Relaxed structures: Fm-3m BaS(100) on P-3m1 CaCd2Sb2(10-11)

6 cells of BaS(100) on 3 of CaCd2Sb2(10-11), with [01-1] along [2-1-1-3]; the film is strained by +2.1% and −3.8% in the plane and +0.6% along its normal. The learned potential PET-MAD placed the film on the substrate, for up to three pairs of terminations. DFT then relaxed up to 6 Å on each side of the interface, with the rest of the substrate held and the rest of the film rigid, and the same atoms of each slab alone.

The interface (36 Ba, 21 Ca, 42 Cd, 36 S and 42 Sb atoms), relaxed in r2SCAN+rVV10:
177
Lattice="2.3329 8.5888 0 -13.9973 0 0 0 0 56" pbc="T T F"
Cd -9.334 2.027 7.326
Cd -4.668 2.027 7.326
Cd -0.002 2.027 7.326
Sb -11.668 3.577 7.439
Sb -7.002 3.577 7.439
Sb -2.336 3.577 7.439
Ca -9.336 5.715 8.013
Ca -4.671 5.715 8.013
Ca -0.005 5.715 8.013
Sb -11.67 7.912 8.052
Sb -7.005 7.912 8.052
Sb -2.339 7.912 8.052
Cd -11.67 0.673 9.053
Cd -7.004 0.673 9.053
Cd -2.338 0.673 9.053
Cd -11.662 3.91 10.291
Cd -6.996 3.91 10.291
Cd -2.33 3.91 10.291
Sb -9.331 5.421 11.134
Sb -4.666 5.421 11.134
Sb 0 5.421 11.134
Ca -11.665 7.671 11.406
Ca -6.999 7.671 11.406
Ca -2.333 7.671 11.406
Sb -11.664 1.3 11.797
Sb -6.999 1.3 11.797
Sb -2.333 1.3 11.797
Cd -9.332 2.829 12.509
Cd -4.666 2.829 12.509
Cd 0 2.829 12.509
Cd -9.332 5.829 13.962
Cd -4.666 5.829 13.962
Cd 0 5.829 13.962
Sb -11.664 7.358 14.673
Sb -6.999 7.358 14.673
Sb -2.333 7.358 14.673
Ca -11.664 0.985 15.018
Ca -6.999 0.985 15.018
Ca -2.333 0.985 15.018
Sb -9.332 3.201 15.363
Sb -4.666 3.201 15.363
Sb 0 3.201 15.363
Cd -11.664 4.73 16.074
Cd -6.999 4.73 16.074
Cd -2.333 4.73 16.074
Cd -11.664 7.73 17.527
Cd -6.999 7.73 17.527
Cd -2.333 7.73 17.527
Sb -11.664 0.67 18.239
Sb -6.999 0.67 18.239
Sb -2.333 0.67 18.239
Ca -9.332 2.886 18.584
Ca -4.666 2.886 18.584
Ca 0 2.886 18.584
Sb -11.664 5.102 18.928
Sb -6.999 5.102 18.928
Sb -2.333 5.102 18.928
Cd -9.332 6.631 19.64
Cd -4.666 6.631 19.64
Cd 0 6.631 19.64
Cd -11.664 1.042 21.093
Cd -6.999 1.042 21.093
Cd -2.333 1.042 21.093
Sb -9.332 2.571 21.804
Sb -4.666 2.571 21.804
Sb 0 2.571 21.804
Ca -11.664 4.787 22.149
Ca -6.999 4.787 22.149
Ca -2.333 4.787 22.149
Sb -9.332 7.003 22.494
Sb -4.666 7.003 22.494
Sb 0 7.003 22.494
Cd -11.664 8.532 23.205
Cd -6.999 8.532 23.205
Cd -2.333 8.532 23.205
Cd -9.332 2.943 24.659
Cd -4.666 2.943 24.659
Cd 0 2.943 24.659
Sb -7.003 4.498 25.3
Sb -2.349 4.469 25.329
Sb -11.664 4.475 25.375
Ca -9.319 6.704 25.715
Ca -4.66 6.699 25.729
Ca -0.003 6.635 25.776
Sb 0.041 0.314 25.997
Sb -9.294 0.302 26.074
Sb -4.644 0.251 26.073
Cd -6.951 1.848 26.625
Cd -2.334 1.817 26.619
Cd -11.604 1.845 26.769
Cd -6.999 5.136 28.041
Cd -2.349 4.957 28.108
Cd -11.595 4.968 28.211
Sb -9.323 6.633 29.03
Ca 2.149 8.443 28.991
Sb -4.699 6.366 29.1
Sb -0.063 6.132 29.268
Sb -2.322 2.069 29.431
Sb -6.808 2.361 29.404
Ca -9.162 0.211 29.49
Ca -2.402 8.442 29.544
Sb -11.366 2.314 29.561
Cd 0.104 3.289 30.11
Cd -8.921 4.071 30.133
Cd -4.444 3.748 30.228
Ba -9.794 8.041 32.548
S -2.797 8.103 32.494
S -9.35 0.643 32.573
Ba -1.301 5.324 32.63
Ba -5.537 6.511 32.63
S -8.308 5.001 32.714
Ba -2.399 0.914 32.761
Ba -6.761 2.241 32.803
S 0.187 2.49 32.822
S -4.034 3.755 32.837
Ba -11.152 3.879 32.766
S 1.481 6.73 32.87
Ba -9.446 0.861 35.838
S -9.814 8.05 35.846
S -2.464 0.906 35.936
Ba 0.266 2.333 35.921
S -10.989 3.725 35.914
Ba -3.996 3.758 35.938
Ba -8.281 5.183 35.886
S -1.293 5.221 35.883
S -5.545 6.605 35.868
Ba 1.451 6.634 35.926
Ba -2.832 8.04 35.872
S -6.721 2.297 35.951
S -9.443 0.889 39.108
Ba -2.444 0.889 39.108
Ba -6.721 2.32 39.108
S 0.278 2.32 39.108
Ba -10.998 3.752 39.108
S -4 3.752 39.108
S -8.276 5.183 39.108
Ba -1.278 5.183 39.108
Ba -5.555 6.614 39.108
S 1.444 6.614 39.108
Ba -9.832 8.046 39.108
S -2.833 8.046 39.108
Ba -9.443 0.889 42.321
S -2.444 0.889 42.321
S -6.721 2.32 42.321
Ba 0.278 2.32 42.321
S -10.998 3.752 42.321
Ba -4 3.752 42.321
Ba -8.276 5.183 42.321
S -1.278 5.183 42.321
S -5.555 6.614 42.321
Ba 1.444 6.614 42.321
S -9.832 8.046 42.321
Ba -2.833 8.046 42.321
S -9.438 0.895 45.546
Ba -2.441 0.893 45.537
Ba -6.718 2.324 45.537
S 0.282 2.327 45.546
Ba -10.995 3.756 45.537
S -3.995 3.758 45.546
S -8.272 5.19 45.546
Ba -1.274 5.187 45.537
Ba -5.551 6.619 45.537
S 1.449 6.621 45.546
Ba -9.828 8.05 45.537
S -2.828 8.053 45.546
Ba -9.437 0.888 48.695
S -2.438 0.889 48.682
S -6.715 2.321 48.682
Ba 0.283 2.32 48.695
S -10.992 3.752 48.682
Ba -3.994 3.751 48.695
Ba -8.271 5.183 48.695
S -1.271 5.184 48.682
S -5.548 6.615 48.682
Ba 1.45 6.614 48.695
S -9.825 8.046 48.682
Ba -2.827 8.046 48.695

The strained slab of Fm-3m BaS(100) alone (36 Ba and 36 S atoms), relaxed in r2SCAN+rVV10:
72
Lattice="2.3329 8.5888 0 -13.9973 0 0 0 0 30.24" pbc="T T F"
Ba -2.434 0.882 7.141
Ba -6.711 2.314 7.141
Ba -10.988 3.745 7.141
Ba -1.268 5.177 7.141
Ba -5.545 6.608 7.141
Ba -9.822 8.04 7.141
S -9.433 0.884 7.154
S 0.288 2.316 7.154
S -3.989 3.747 7.154
S -8.266 5.179 7.154
S 1.454 6.61 7.154
S -2.823 8.042 7.154
Ba -9.438 0.884 10.297
S -2.439 0.887 10.287
S -6.716 2.318 10.287
Ba 0.283 2.315 10.297
S -10.993 3.75 10.287
Ba -3.994 3.747 10.297
Ba -8.271 5.178 10.297
S -1.272 5.181 10.287
S -5.55 6.613 10.287
Ba 1.449 6.61 10.297
S -9.826 8.044 10.287
Ba -2.828 8.041 10.297
S -9.438 0.882 13.512
Ba -2.44 0.882 13.512
Ba -6.717 2.313 13.512
S 0.282 2.313 13.512
Ba -10.994 3.745 13.512
S -3.995 3.745 13.512
S -8.272 5.176 13.512
Ba -1.273 5.176 13.512
Ba -5.55 6.608 13.512
S 1.448 6.608 13.512
Ba -9.827 8.039 13.512
S -2.829 8.039 13.512
Ba -9.438 0.882 16.725
S -2.44 0.882 16.725
S -6.717 2.313 16.725
Ba 0.282 2.313 16.725
S -10.994 3.745 16.725
Ba -3.995 3.745 16.725
Ba -8.272 5.176 16.725
S -1.273 5.176 16.725
S -5.55 6.608 16.725
Ba 1.448 6.608 16.725
S -9.827 8.039 16.725
Ba -2.829 8.039 16.725
Ba -2.436 0.886 19.941
Ba -6.713 2.318 19.941
Ba -10.99 3.749 19.941
Ba -1.27 5.181 19.941
Ba -5.547 6.612 19.941
Ba -9.824 8.043 19.941
S -9.434 0.889 19.951
S 0.287 2.32 19.951
S -3.99 3.752 19.951
S -8.267 5.183 19.951
S 1.453 6.614 19.951
S -2.824 8.046 19.951
Ba -9.433 0.882 23.099
S -2.433 0.882 23.086
S -6.71 2.314 23.086
Ba 0.288 2.313 23.099
S -10.987 3.745 23.086
Ba -3.989 3.745 23.099
Ba -8.266 5.176 23.099
S -1.267 5.177 23.086
S -5.544 6.608 23.086
Ba 1.454 6.607 23.099
S -9.821 8.04 23.086
Ba -2.823 8.039 23.099
